Relaxed structures: Ru3Ir on amorphous Al2O3

The learned potential PET-MAD made the oxide and the electrode by melting and quenching. DFT then relaxed the atoms toward forces of 0.1 eV/Å.

A periodic stack of oxide and electrode (Al58Ir22O87Ru67), relaxed in r2SCAN:
234
Lattice="10.5 0 0 0 10.5 0 0 0 28.6105" pbc="T T T"
Al 2.381 5.964 0.002
O 0.731 6.49 0.271
O 8.769 2.164 0.369
Al 1.49 2.803 0.372
O 6.286 6.485 0.523
O 8.755 8.131 0.469
Al 8.221 9.894 0.532
O 3.138 2.115 0.628
O 8.964 5.651 0.635
Al 4.566 1.026 0.737
O 0.166 3.766 1.139
O 0.805 1.065 1.228
Al 4.963 5.552 1.232
Al 7.426 7.432 1.424
O 3.339 6.08 1.613
O 2.49 8.928 1.551
O 6.767 9.021 1.596
Al 10.392 5.422 1.715
O 8.364 0.27 2.124
Al 8.876 1.965 2.124
O 5.465 0.908 2.263
O 5.629 4.739 2.603
O 7.561 3.03 2.692
Al 0.744 0.714 2.915
Al 6.677 10.173 2.91
O 0.956 6.055 2.973
O 7.297 6.708 3.047
Al 7.493 4.811 3.171
Al 2.656 6.253 3.238
Al 2.074 9.104 3.159
Al 6.134 2.156 3.331
O 9.262 5.085 3.287
O 10.177 2.009 3.438
O 0.288 9.516 3.37
O 2.345 0.327 3.662
O 3.15 4.828 4.158
O 2.585 7.778 4.171
O 5.809 9.062 4.165
O 6.946 0.893 4.284
Al 4.981 4.631 4.267
O 4.904 2.833 4.376
Al 10.404 5.836 4.416
Al 6.436 7.411 4.413
O 6.842 4.47 4.812
O 5.089 6.343 4.877
Al 10.324 9.064 5.028
Al 10.43 2.725 5.096
O 0.588 4.43 5.307
O 10.491 7.344 5.276
Al 2.286 0.56 5.447
O 1.346 1.952 5.672
Al 5.109 9.695 5.734
O 8.913 9.895 5.653
O 8.816 2.417 5.757
Al 2.353 4.506 5.753
O 4.026 0.637 5.866
Al 7.743 0.882 5.886
O 7.349 7.522 5.882
O 1.389 9.548 5.887
Al 4.696 2.287 6.066
Al 2.229 7.941 6.104
Al 7.531 3.583 6.159
O 4.039 8.423 6.317
O 2.739 6.185 6.379
Al 4.49 6.717 6.528
O 6.407 2.233 6.581
O 3.644 3.602 6.556
O 6.557 10.081 6.67
Al 7.98 8.983 6.935
O 8.053 4.811 7.226
Al 7.381 6.402 7.346
O 5.672 6.251 7.669
O 8.344 7.672 8.027
Ru 0.695 8.88 8.329
Ru 6.431 1.069 8.664
Ru 3.279 4.092 8.669
Ru 2.434 6.563 8.655
Ru 8.946 0.297 9.048
Ru 7.861 3.69 9.068
Ru 0.892 0.638 9.456
Ir 2.943 9.286 9.589
Ru 1.098 4.314 9.835
Ir 4.878 5.86 9.77
Ru 9.031 8.451 9.775
Ru 0.455 6.792 9.946
Ir 2.742 2.05 10.049
Ru 5.272 3.145 9.968
Ir 9.843 2.639 10.101
Ru 4.733 0.512 10.36
Ru 9.157 5.286 10.441
Ru 7.341 1.98 10.743
Ir 7.02 7.151 10.844
Ru 0.782 9.038 10.821
Ir 7.229 9.907 10.761
Ru 4.931 8.602 10.966
Ir 2.841 6.968 11.107
Ru 3.244 4.32 11.243
Ru 6.876 4.569 11.277
Ru 10.347 0.683 11.727
Ru 1.251 2.774 12.188
Ir 0.52 5.328 12.238
Ru 3.836 1.991 12.379
Ru 5.024 5.842 12.402
Ru 9.088 8.863 12.403
Ir 2.467 10.203 12.388
Ru 8.973 3.565 12.454
Ru 8.557 6.201 12.74
Ru 8.175 0.898 12.817
Ir 5.611 10.439 12.827
Ru 6.237 2.6 12.868
Ru 1.204 7.873 13.057
Ru 6.559 7.973 13.219
Ru 3.925 8.154 13.202
Ru 2.73 5.851 13.472
Ru 4.327 3.908 14.106
Ir 6.925 4.777 14.11
Ru 0.117 10.066 14.147
Ir 10.115 2.132 14.248
Ir 2.134 1.397 14.275
Ru 1.595 3.929 14.577
Ir 9.581 7.686 14.602
Ru 9.783 5.033 14.684
Ru 7.859 9.675 14.705
Ru 4.931 1.427 14.908
Ru 5.021 6.51 14.856
Ru 7.533 2.11 15.024
Ru 2.477 9.332 14.961
Ir 5.289 9.141 15.229
Ru 1.313 6.766 15.514
Ru 7.224 7.28 15.685
Ru 9.343 0.633 16.228
Ru 5.615 3.658 16.205
Ru 3.277 5.333 16.184
Ir 3.121 2.722 16.293
Ir 9.437 3.131 16.525
Ru 7.679 4.974 16.688
Ru 0.45 8.925 16.676
Ir 6.693 0.431 16.773
Ru 1.342 0.848 16.856
Ru 3.886 0.04 16.975
Ru 0.974 4.515 17.03
Ru 9.69 6.599 16.997
Ru 3.344 7.964 16.964
Ru 8.386 8.946 17.214
Ir 5.333 6.195 17.515
Ru 5.737 8.66 17.811
Ru 1.437 6.796 18.15
Ru 5.256 2.013 18.193
Ir 3.908 4.173 18.383
Ru 8.367 1.917 18.497
Ru 7.609 6.751 18.492
Ru 2.123 9.616 18.547
Ru 0.461 2.614 18.614
Ru 9.272 4.569 18.622
Ru 10.104 10.471 18.567
Ir 2.812 1.625 18.744
Ru 6.569 4.171 18.748
Ru 9.945 8.011 19.12
Ir 7.397 10.069 19.212
Ru 1.845 4.687 19.404
Ru 4.711 10.27 19.353
Ru 6.558 1.707 20.072
Al 6.729 5.789 20.82
O 2.123 6.052 20.993
O 9.84 7.549 21.213
O 5.155 4.97 21.613
O 6.804 7.39 21.713
Al 3.574 5.699 21.949
Al 0.721 6.681 21.92
O 6.31 2.067 21.957
O 7.601 4.8 22.142
Al 8.446 8.049 22.22
Al 6.16 3.75 22.511
O 7.972 9.663 22.612
O 0.123 5.125 22.728
Al 6.773 0.413 22.779
O 4.03 7.216 22.814
Al 5.605 8.017 22.904
O 5.28 9.792 23.137
Al 8.931 5.097 23.254
O 2.755 5.107 23.412
O 1.248 7.583 23.354
O 8.982 6.943 23.698
O 4.236 1.847 23.917
Al 1.196 4.714 24.112
O 7.019 1.442 24.172
O 5.836 3.992 24.238
Al 2.74 6.863 24.206
Al 4.202 0.09 24.329
O 6.326 7.223 24.327
O 8.974 3.777 24.367
O 2.484 0.46 24.934
O 1.35 3.126 24.91
Al 5.688 5.613 24.898
Al 10.381 7.35 24.853
Al 2.877 2.231 25.008
Al 8.181 2.401 25.034
Al 5.553 2.216 25.219
O 1.133 6.094 25.261
O 3.109 8.443 25.281
O 4.084 6.115 25.412
O 0.125 9.136 25.383
O 9.516 1.358 25.646
Al 1.806 9.57 25.729
O 5.175 0.375 25.769
Al 7.336 7.605 25.846
O 7.695 9.376 25.924
Al 9.257 10.117 26.123
Al 0.128 2.708 26.179
O 3.999 2.844 26.225
O 6.972 2.549 26.32
O 6.793 5.849 26.274
O 9.181 7.164 26.417
Al 4.181 7.521 26.409
O 5.735 8.194 26.781
O 9.868 3.983 26.999
Al 6.015 9.941 26.983
O 1.058 1.89 27.445
O 1.831 9.734 27.514
Al 6.472 5.256 27.84
O 3.233 7.369 27.876
O 9.628 10.181 27.884
Al 3.958 3.261 27.958
O 7.08 0.311 28.101
Al 7.119 2.186 28.064
Al 9.66 6.921 28.116
Al 0.671 0.362 28.249
O 2.365 4.242 28.233
O 4.792 4.821 28.241
O 7.375 3.962 28.414
O 4.482 10.038 28.385
O 5.411 2.264 28.476
Al 9.147 3.899 28.544
Al 3.077 9.016 28.589

A periodic stack of oxide and electrode (Al58Ir22O87Ru67), relaxed in r2SCAN:
234
Lattice="10.5 0 0 0 10.5 0 0 0 27.7995" pbc="T T T"
O 10.089 0.66 0.002
O 7.301 2.164 0.248
O 2.613 1.448 0.395
O 6.987 7.273 0.392
O 2.343 9.559 0.426
Al 2.312 7.704 0.555
Al 8.433 0.883 0.805
O 4.231 7.762 0.758
Al 0.509 9.721 0.827
O 5.283 3.378 1.03
Al 7.101 3.882 1.079
O 0.473 2.906 1.187
Al 1.587 4.392 1.256
O 2.366 6.121 1.391
O 0.699 8.033 1.533
Al 2.72 0.368 1.823
O 0.053 5.119 1.972
O 6.794 5.337 2.191
Al 7.328 6.995 2.152
O 1.023 0.138 2.397
O 8.802 0.377 2.407
O 8.136 3.379 2.409
Al 9.872 3.529 2.403
Al 4.612 8.147 2.436
Al 4.294 3.124 2.484
O 2.825 4.079 2.591
Al 0.153 6.75 2.598
O 3.762 1.492 2.894
O 6.338 8.319 2.856
O 3.731 9.576 2.912
Al 2.846 5.781 3.05
O 8.918 7.092 2.962
Al 10.171 0.69 3.447
O 4.279 6.688 3.4
O 10.211 2.467 3.779
O 5.329 3.645 3.835
Al 7.157 4.325 3.792
O 1.423 6.388 3.899
Al 4.226 0.319 4.123
O 6.008 0.27 4.451
O 9.104 4.877 4.506
Al 6.571 9.073 4.498
O 6.877 5.971 4.699
Al 8.598 6.608 4.747
O 7.59 2.948 5.01
Al 5.205 6.475 4.963
Al 9.34 3.251 5.128
O 10.029 10.466 5.086
O 8.002 8.389 5.165
O 2.71 3.031 5.315
O 5.2 8.243 5.321
Al 4.312 3.658 5.372
Al 6.635 1.597 5.559
O 10.121 7.256 5.578
Al 1.246 6.516 5.686
O 3.594 0.028 5.772
O 4.316 5.316 5.818
Al 9.557 8.917 5.821
O 2.458 7.743 6.135
O 5.11 2.257 6.208
O 10.282 2.463 6.405
Al 3.874 8.854 6.383
Al 1.486 3.179 6.541
O 7.772 0.735 6.557
O 1.113 4.967 6.555
Al 9.571 0.797 6.904
Al 3.83 1.307 7.136
O 9.763 9.537 7.436
O 2.286 2.041 7.668
Ru 2.754 7.58 8.192
Ru 6.949 0.319 8.454
Ru 0.824 5.596 8.574
Ru 5.006 8.729 8.765
Ir 4.608 6.122 9.172
Ru 9.099 1.736 9.299
Ir 9.19 4.068 9.316
Ru 0.633 8.292 9.309
Ru 4.912 3.389 9.414
Ru 8.77 9.216 9.391
Ru 4.661 0.673 9.485
Ru 2.665 4.414 9.585
Ru 2.483 1.882 9.83
Ir 6.82 7.304 9.756
Ir 9.248 6.631 9.873
Ru 0.492 0.064 10.143
Ru 2.831 9.371 10.105
Ru 6.889 4.734 10.202
Ru 6.771 1.819 10.455
Ru 2.275 6.761 10.536
Ru 6.404 9.757 10.722
Ir 0.449 4.892 11.015
Ru 4.661 7.742 11.305
Ir 8.677 0.324 11.418
Ru 0.143 2.219 11.358
Ir 4.339 5.026 11.546
Ru 4.478 2.179 11.612
Ru 8.599 3.567 11.799
Ir 8.287 8.213 11.8
Ru 0.282 7.536 11.88
Ru 2.31 3.39 11.999
Ru 2.206 0.855 12.194
Ru 4.321 10.125 12.157
Ru 6.558 6.264 12.36
Ru 9.074 5.869 12.563
Ru 6.257 3.666 12.666
Ru 2.473 8.325 12.69
Ru 0.205 10.005 12.677
Ru 6.482 0.96 12.874
Ru 1.973 5.787 13.071
Ir 6.111 8.674 13.283
Ir 0.226 3.768 13.495
Ru 8.896 1.802 13.703
Ru 4.283 6.733 13.697
Ru 3.803 4.073 14.021
Ru 8.383 9.818 13.972
Ir 4.281 1.333 14.145
Ru 8.312 4.204 14.411
Ru 7.965 7.123 14.402
Ru 10.411 8.279 14.482
Ru 2.506 9.995 14.535
Ru 1.915 2.123 14.561
Ru 6.049 5.171 14.768
Ru 6.463 2.514 15.041
Ru 10.232 5.869 14.986
Ir 0.11 0.311 15.153
Ir 2.253 7.165 15.263
Ru 6.066 10.301 15.364
Ru 1.771 4.556 15.582
Ru 5.714 7.624 15.743
Ru 10.143 2.793 15.778
Ir 8.273 0.873 16.187
Ru 3.875 2.787 16.261
Ru 7.933 8.774 16.326
Ir 4.05 5.694 16.491
Ru 7.818 5.785 16.55
Ru 1.373 9.041 16.635
Ru 3.853 0.087 16.75
Ru 1.689 1.47 17.029
Ir 9.921 7.446 17.231
Ru 8.151 3.22 17.313
Ir 5.895 1.505 17.357
Ru 5.883 4.145 17.365
Ru 10.112 4.809 17.359
Ru 3.663 8.14 17.359
Ru 1.809 6.308 17.824
Ir 5.934 9.354 17.795
Ir 10.042 10.21 18.091
Ir 1.985 3.726 18.182
Ir 5.933 6.648 18.192
Ru 10.251 2.346 18.387
Ru 3.639 1.868 18.643
Ru 2.171 10.055 18.683
Ru 7.957 1.095 18.78
Ru 8.196 8.57 18.819
Ru 4.179 4.73 18.942
Ir 8.49 6.056 19.05
Ru 0.11 7.408 19.637
Ru 0.333 4.984 19.7
Al 3.563 0.317 20.735
O 4.86 1.662 20.682
O 2.286 9.598 20.755
O 7.763 0.863 20.853
O 7.634 8.655 20.856
O 4.802 4.328 20.986
Al 9.157 2.114 21.182
O 10.38 3.454 21.169
O 10.234 0.703 21.32
Al 8.855 9.865 21.252
Al 7.63 6.927 21.392
O 4.93 9.835 21.43
Al 6.111 0.689 21.469
O 2.519 1.672 21.464
Al 3.916 2.91 21.57
O 5.762 6.938 21.704
Al 0.939 10.024 21.728
O 10.283 8.653 21.772
Al 1.324 2.872 21.975
O 7.454 5.009 22.127
Al 5.712 5.239 22.12
O 2.531 4.135 22.219
Al 4.946 8.344 22.337
O 8.627 2.425 22.905
O 8.567 9.986 23.03
O 6.364 1.212 23.087
O 8.228 7.264 23.127
Al 8.412 4.143 23.324
O 4.292 2.731 23.37
O 3.48 8.34 23.384
Al 9.495 8.478 23.5
O 1.302 10.211 23.478
O 0.951 2.489 23.677
Al 3.483 4.26 23.692
O 5.01 5.187 23.809
O 5.87 8.696 23.814
Al 8.018 0.934 23.928
O 9.85 4.704 24.211
Al 1.999 8.759 24.227
O 0.493 7.854 24.432
Al 5.346 1.734 24.485
Al 7.209 7.812 24.491
Al 0.704 0.995 24.564
Al 0.753 3.852 24.767
Al 4.446 9.2 24.842
O 7.53 4.144 24.888
O 2.332 4.692 24.944
O 4.267 0.455 25.04
O 9.546 0.674 25.058
O 8.558 8.648 25.264
O 6.869 0.896 25.383
Al 5.886 4.825 25.401
O 6.769 6.524 25.677
O 2.839 9.142 25.716
O 5.3 3.109 25.873
O 1.663 1.197 25.996
Al 9.012 4.365 25.969
Al 0.275 7.381 26.151
O 10.429 3.295 26.253
O 5.503 8.762 26.289
O 9.55 6.148 26.443
Al 9.233 9.991 26.391
Al 2.832 5.323 26.574
O 4.577 5.768 26.561
Al 3.082 0.28 26.74
Al 6.303 10.31 26.662
O 1.856 6.825 26.786
Al 7.936 6.411 27.027
O 10.452 8.858 27.033
Al 5.354 7.279 27.258
O 7.809 4.682 27.416
O 4.964 0.64 27.486
Al 1.079 2.225 27.451
Al 5.574 2.292 27.458
O 2.191 3.99 27.466
O 7.812 10.07 27.523

A periodic stack of oxide and electrode (Al58Ir22O87Ru67), relaxed in r2SCAN:
234
Lattice="10.5 0 0 0 10.5 0 0 0 28.3394" pbc="T T T"
O 8.206 8.408 -0.001
O 0.485 0.791 0.214
O 5.942 0.126 0.262
O 8.136 1.966 0.409
O 5.601 7.488 0.401
Al 6.373 5.938 0.553
Al 6.534 8.952 0.596
Al 9.325 7.218 0.696
Al 9.661 1.509 1.114
Al 1.957 1.501 1.24
O 4.886 5.085 1.304
Al 3.371 6.147 1.261
Al 1.832 8.842 1.406
O 7.904 6.375 1.551
O 0.345 7.754 1.631
Al 6.968 0.97 1.671
O 2.949 2.856 1.934
O 5.851 2.25 2.075
O 3.128 7.782 2.149
Al 4.658 3.453 2.21
O 6.875 9.629 2.231
O 2.099 10.44 2.204
O 0.427 2.162 2.305
O 2.087 5.356 2.294
O 8.72 0.909 2.511
Al 0.939 6.555 2.926
Al 8.148 6.125 3.247
O 9.901 5.799 3.268
Al 2.273 3.724 3.369
Al 9.909 1.427 3.673
O 4.04 4.186 3.757
Al 2.091 0.363 3.941
O 7.804 4.513 3.9
Al 6.851 9.148 3.921
Al 3.499 8.006 3.979
O 1.573 7.55 4.235
O 7.897 7.596 4.202
O 5.346 8.22 4.214
O 2.513 2.02 4.374
O 0.385 0.179 4.517
Al 9.745 4.485 4.492
O 1.103 4.432 4.611
O 3.175 9.69 4.65
O 9.665 2.704 4.808
O 7.197 0.032 4.917
O 3.772 6.68 5.226
Al 4.27 4.988 5.292
O 5.318 2.229 5.551
Al 7.323 4.407 5.64
Al 3.635 2.24 5.774
O 5.901 5.46 5.784
Al 5.371 7.376 5.843
O 8.846 5.499 5.853
Al 8.45 7.275 5.931
Al 1.086 7.58 5.949
O 9.899 8.266 5.972
Al 6.682 1.276 6.071
Al 0.013 9.95 6.155
O 3.199 3.939 6.287
O 7.72 2.827 6.418
Al 1.493 4.484 6.388
Al 3.217 9.791 6.473
Al 9.459 2.434 6.625
O 1.578 9.162 6.632
O 6.942 7.892 6.663
O 1.411 6.157 6.831
O 4.592 8.773 6.84
O 3.131 0.98 6.89
O 9.757 0.746 7.015
O 0.213 3.543 7.101
O 6.633 0.372 7.592
Al 6.02 9.274 7.842
Ru 7.311 7.238 8.783
Ru 2.949 1.709 8.902
Ru 4.453 6.666 8.94
Ru 1.771 6.253 9.014
Ru 3.317 4.163 9.098
Ir 10.166 4.303 9.096
Ru 9.709 6.763 9.112
Ru 9.882 0.306 9.158
Ru 7.286 4.856 9.578
Ru 0.742 8.961 9.687
Ru 7.352 0.263 9.923
Ru 5.788 2.906 9.956
Ru 4.825 0.636 10.156
Ru 5.535 8.659 10.232
Ru 0.83 1.861 10.4
Ir 8.609 2.704 10.383
Ir 3.018 7.927 10.453
Ru 8.832 8.667 10.506
Ir 4.888 5.191 10.836
Ir 2.513 10.441 10.777
Ir 1.486 4.45 10.886
Ru 3.489 2.798 11.18
Ru 9.182 5.165 11.271
Ir 7.108 6.799 11.274
Ru 0.588 6.97 11.308
Ru 9.154 0.592 11.725
Ru 6.665 1.513 12.024
Ir 6.845 4.06 12.066
Ru 7.191 9.38 12.256
Ru 2.753 6.173 12.411
Ru 0.226 9.215 12.374
Ru 4.808 10.082 12.442
Ru 10.315 2.953 12.475
Ru 4.915 7.407 12.49
Ru 1.803 1.18 12.793
Ir 9.014 7.328 12.913
Ru 2.576 8.783 12.877
Ir 2.244 3.651 13.321
Ru 4.411 2.039 13.385
Ru 4.649 4.665 13.384
Ru 0.416 5.457 13.423
Ru 6.734 6.029 13.893
Ir 8.672 4.421 13.959
Ir 8.581 1.887 14.151
Ir 8.887 9.752 14.184
Ru 6.399 0.473 14.421
Ru 6.25 8.412 14.479
Ru 6.404 3.165 14.606
Ru 0.675 7.749 14.622
Ru 0.962 10.296 14.641
Ir 3.543 0.017 14.68
Ru 3.794 7.844 14.84
Ru 0.361 3.053 15.002
Ru 2.333 5.82 15.093
Ru 3.731 3.458 15.501
Ru 8.353 7.438 15.467
Ru 4.926 5.644 15.744
Ru 10.25 5.415 15.893
Ir 9.835 0.978 16.24
Ru 7.472 5.004 16.227
Ir 2.105 1.46 16.331
Ru 4.961 1.503 16.388
Ru 10.149 8.962 16.586
Ru 2.303 9.31 16.601
Ir 5.071 9.402 16.565
Ru 7.762 9.884 16.61
Ir 7.526 2.234 16.826
Ru 1.839 4.5 17.222
Ru 6.412 7.198 17.215
Ru 3.756 7.284 17.323
Ir 1.166 6.999 17.474
Ir 10.126 3.085 17.604
Ru 8.912 6.848 17.808
Ru 4.002 3.058 18.088
Ru 0.951 0.174 18.321
Ru 3.603 0.336 18.326
Ru 6.219 0.42 18.439
Ru 8.174 4.324 18.419
Ir 5.018 5.275 18.389
Ru 8.894 0.594 18.643
Ru 1.768 2.45 18.783
Ru 0.1 5.228 18.934
Ru 6.398 2.833 19.049
Ru 5.019 8.711 19.05
Ir 7.59 8.773 18.991
Ru 10.251 8.536 19.12
Ru 2.34 8.68 19.101
Ru 2.664 5.954 19.259
Ru 7.038 6.212 19.491
O 9.336 0.695 20.985
Al 7.944 1.945 21.107
Al 8.238 9.727 21.145
O 2.183 9.491 21.191
O 9.987 8.826 21.251
O 6.608 3.281 21.433
O 2.951 6.407 21.364
O 6.65 5.996 21.493
Al 0.543 10.328 21.514
O 4.45 1.227 21.642
O 1.112 1.704 21.61
O 4.976 8.687 21.644
O 7.035 0.473 21.802
Al 3.169 8.145 21.774
O 8.953 3.238 21.945
O 3.41 3.46 21.858
Al 2.804 1.739 22.007
Al 5.084 2.861 22.091
Al 6.287 7.547 22.206
Al 5.431 10.379 22.192
Al 7.716 4.67 22.262
Al 2.673 4.985 22.347
O 9.137 5.868 22.427
Al 9.378 7.614 22.356
O 7.808 8.435 22.444
Al 0.098 2.938 22.454
O 0.978 4.53 22.742
O 0.607 10.06 23.324
O 2.905 7.986 23.544
O 0.128 7.408 23.616
O 2.732 1.317 23.74
Al 10.411 5.651 23.655
O 5.158 2.806 23.859
O 3.479 5.292 23.898
O 5.71 7.292 23.866
O 5.122 10.39 23.913
O 7.231 4.824 23.954
O 0.093 2.358 24.128
Al 1.336 8.533 24.321
Al 1.175 0.807 24.47
Al 4.052 6.914 24.559
Al 4.272 1.413 24.672
Al 4.507 4.149 24.884
Al 6.663 6.145 24.897
O 10.228 5.051 25.295
Al 5.274 9.504 25.47
O 1.721 9.822 25.518
O 3.565 2.909 25.696
Al 10.462 3.202 25.732
O 5.154 5.59 25.663
O 1.636 7.114 25.805
O 8.044 6.784 25.876
O 4.143 8.157 25.916
O 6.825 9.233 26.087
O 4.504 0.45 26.175
O 0.988 1.583 26.196
Al 8.319 8.56 26.524
O 9.824 9.403 26.489
O 8.912 3.443 26.582
Al 8.816 5.313 26.626
Al 2.355 2.57 26.855
O 1.304 3.995 26.919
Al 1.143 5.797 26.944
Al 2.725 7.96 26.93
Al 0.755 10.249 27.018
O 5.86 2.624 27.265
Al 7.453 3.116 27.586
Al 4.919 1.245 27.68
O 7.349 4.931 27.782
O 10.021 6.129 27.765
O 2.582 6.448 28.019
O 1.959 9.137 28.021
O 3.106 1.602 28.13

A periodic stack of oxide and electrode (Al58Ir22O87Ru67), relaxed in r2SCAN:
234
Lattice="10.5 0 0 0 10.5 0 0 0 27.8379" pbc="T T T"
O 8.525 0.091 0.16
Al 5.12 4.966 0.363
O 5.636 3.178 0.508
Al 7.851 6.876 0.505
O 8.477 2.529 0.605
O 6.085 6.391 0.563
O 4.779 0.588 1.029
O 3.475 5.179 1.037
O 3.891 8.347 1.107
O 0.916 6.367 1.228
Al 3.135 10.066 1.198
Al 0.948 2.045 1.294
O 1.588 3.638 1.314
O 7.18 8.411 1.419
Al 2.341 7.491 1.482
Al 7.112 2.975 1.574
Al 8.727 0.725 1.76
Al 5.519 7.848 1.833
O 2.397 1.116 1.875
O 1.67 9.074 2.089
O 8.62 6.578 2.15
O 7.156 1.337 2.438
O 10.196 1.562 2.449
Al 2.282 4.894 2.418
O 6.929 4.332 2.549
O 9.284 9.681 2.548
Al 5.612 0.535 2.611
Al 10.272 6.154 2.601
Al 8.283 8.248 2.803
O 2.74 6.652 3.033
O 5.459 9.37 3.013
Al 3.023 2.027 3.26
O 5.63 6.859 3.315
Al 0.332 9.135 3.304
O 3.315 3.775 3.409
O 0.732 4.967 3.525
O 10.14 7.552 3.735
O 4.586 1.407 3.77
Al 6.642 5.503 3.772
Al 0.026 1.301 4.16
O 1.711 1.777 4.371
O 7.672 8.22 4.476
Al 5.964 8.795 4.628
Al 3.234 7.146 4.65
O 0.216 10.145 4.726
Al 4.005 4.181 4.986
O 5.641 4.662 5.023
O 9.13 1.86 5.064
O 7.916 5.638 5.055
Al 1.069 4.979 5.287
Al 8.991 7.107 5.307
O 2.894 5.504 5.447
O 4.438 8.253 5.367
O 6.271 10.472 5.36
Al 4.934 1.277 5.604
O 1.997 8.022 5.567
Al 7.637 1.077 5.857
O 6.428 2.365 6.012
O 3.727 2.749 5.969
O 10.489 6.131 5.977
O 3.392 0.345 6.128
O 0.978 3.472 6.121
Al 2.143 1.794 6.151
Al 6.989 4.22 6.191
O 9.65 8.385 6.406
Al 9.997 2.596 6.584
Al 3.131 9.118 6.587
Al 10.248 10.078 6.599
O 0.58 1.194 6.808
O 8.608 3.613 6.825
Al 0.712 7.559 6.789
O 8.655 0.373 7.105
O 1.289 9.372 7.493
Ru 3.909 5.91 7.579
Ru 3.638 3.285 8.123
Ru 6.344 5.752 8.497
Ru 8.331 4.399 8.595
Ru 3.999 7.899 8.695
Ru 9.708 6.329 9.004
Ru 7.631 7.767 9.027
Ru 8.117 0.19 9.173
Ru 1.416 7.959 9.172
Ru 5.832 2.946 9.284
Ir 1.914 5.402 9.287
Ru 5.597 9.479 9.294
Ru 1.924 10.427 9.333
Ru 4.071 1.03 9.602
Ru 4.381 4.937 9.848
Ru 2.251 2.87 10.022
Ru 10.44 4.011 9.963
Ru 0.126 1.355 10.067
Ir 9.776 9.16 10.221
Ru 8.228 2.628 10.367
Ir 6.294 0.987 10.879
Ru 6.81 4.724 10.905
Ir 5.781 7.193 10.886
Ir 3.155 7.127 11.042
Ru 7.388 9.181 11.146
Ir 0.51 6.576 11.242
Ir 8.417 6.715 11.232
Ru 4.489 2.754 11.537
Ru 1.49 9.062 11.57
Ir 4.606 9.573 11.719
Ir 2.506 0.894 11.802
Ru 2.31 4.776 11.808
Ru 8.934 0.667 11.88
Ru 8.997 4.416 12.126
Ir 0.478 2.701 12.212
Ru 4.799 5.24 12.325
Ru 7.223 2.648 12.717
Ru 9.753 8.498 12.747
Ru 6.953 7.911 13.308
Ir 6.779 0.009 13.381
Ru 0.438 0.236 13.428
Ru 1.762 7.148 13.417
Ir 4.379 7.525 13.406
Ru 4.456 0.999 13.534
Ru 2.646 2.99 13.649
Ir 0.44 4.952 13.719
Ru 2.81 9.589 13.712
Ir 5.184 3.379 14.141
Ru 8.701 6.465 14.245
Ru 8.641 1.325 14.492
Ru 3.342 5.316 14.466
Ru 6.014 5.834 14.512
Ir 8.552 3.945 14.591
Ru 0.332 2.651 14.81
Ru 8.638 9.176 14.904
Ru 0.714 8.603 15.042
Ru 5.204 9.356 15.09
Ir 2.264 1.034 15.211
Ir 10.461 0.277 16.102
Ru 4.282 7.175 16.096
Ru 7.056 0.267 16.174
Ir 4.609 1.34 16.181
Ru 6.778 2.784 16.156
Ir 7.033 7.684 16.244
Ir 2.353 3.594 16.259
Ru 1.731 6.572 16.29
Ru 10.407 4.652 16.395
Ru 4.822 4.461 16.494
Ru 9.629 7.138 16.455
Ru 3.118 9.492 16.547
Ru 7.573 5.249 16.574
Ru 9.125 2.28 16.902
Ir 0.804 8.787 17.638
Ru 8.633 9.339 17.644
Ru 1.761 1.188 17.716
Ru 5.333 9.011 17.659
Ru 3.054 5.194 18.188
Ir 5.565 6.342 18.157
Ru 6.041 1.201 18.302
Ru 3.77 2.809 18.325
Ru 3.063 7.667 18.323
Ru 0.948 3.458 18.411
Ru 0.357 6.116 18.416
Ru 6.427 3.919 18.468
Ru 8.951 4.218 18.465
Ru 8.148 6.864 18.504
Ru 9.982 0.635 18.64
Ru 3.76 0.238 18.752
Ru 8.016 1.974 19.284
O 9.576 6.504 20.168
O 0.227 0.63 20.692
O 3.162 0.353 20.801
Al 9.328 4.817 20.893
Al 1.549 10.106 21.16
O 1.337 8.343 21.282
O 8.062 1.865 21.356
Al 3.892 1.846 21.501
O 10.436 3.444 21.515
Al 10.187 7.522 21.486
Al 9.789 1.756 21.615
O 5.298 3.02 21.664
O 7.837 4.541 21.852
O 1.196 5.912 21.881
O 2.886 3.269 22.034
O 9.162 8.798 22.001
Al 6.992 3.024 22.127
O 6.521 7.403 22.06
Al 1.405 4.18 22.189
Al 2.386 7.2 22.322
O 3.697 5.905 22.509
Al 4.388 4.269 22.648
O 3.823 8.351 22.552
O 9.413 6.196 22.66
Al 7.652 8.63 22.799
Al 7.527 6.045 22.855
O 1.788 10.454 22.935
Al 5.029 7.022 23.027
O 4.328 0.978 23.136
O 9.713 1.183 23.345
O 5.941 5.217 23.312
Al 3.487 9.918 23.258
O 7.05 10.082 23.456
O 6.906 2.28 23.8
O 0.929 4.385 23.885
Al 0.251 6.06 23.854
Al 8.022 0.873 23.994
O 1.45 7.425 23.982
Al 0.692 0.615 24.136
O 7.705 7.393 24.161
Al 5.204 1.959 24.35
O 4.507 3.571 24.338
O 5.111 6.909 24.891
O 3.402 9.334 24.943
O 1.322 1.985 25.108
Al 5.3 5.066 25.148
Al 0.587 3.594 25.405
O 9.988 5.873 25.432
Al 1.786 8.483 25.43
O 0.919 10.058 25.523
Al 6.72 7.386 25.621
O 8.34 0.584 25.708
O 6.987 5.346 25.872
O 5.042 1.165 25.978
O 9.383 3.255 25.952
Al 8.67 4.92 26.191
Al 4.473 9.923 26.197
O 6.035 9.147 26.299
Al 1.773 0.976 26.56
O 4.329 4.728 26.636
O 1.306 4.618 26.681
O 8.035 7.886 26.815
Al 7.724 9.653 26.785
O 1.481 7.529 26.86
Al 9.096 1.666 27.02
Al 0.384 6.154 27.152
O 2.981 10.275 27.249
O 2.979 2.371 27.255
O 0.379 1.443 27.577
Al 4.637 1.882 27.61
Al 2.716 4.121 27.575
O 9.142 5.679 27.717
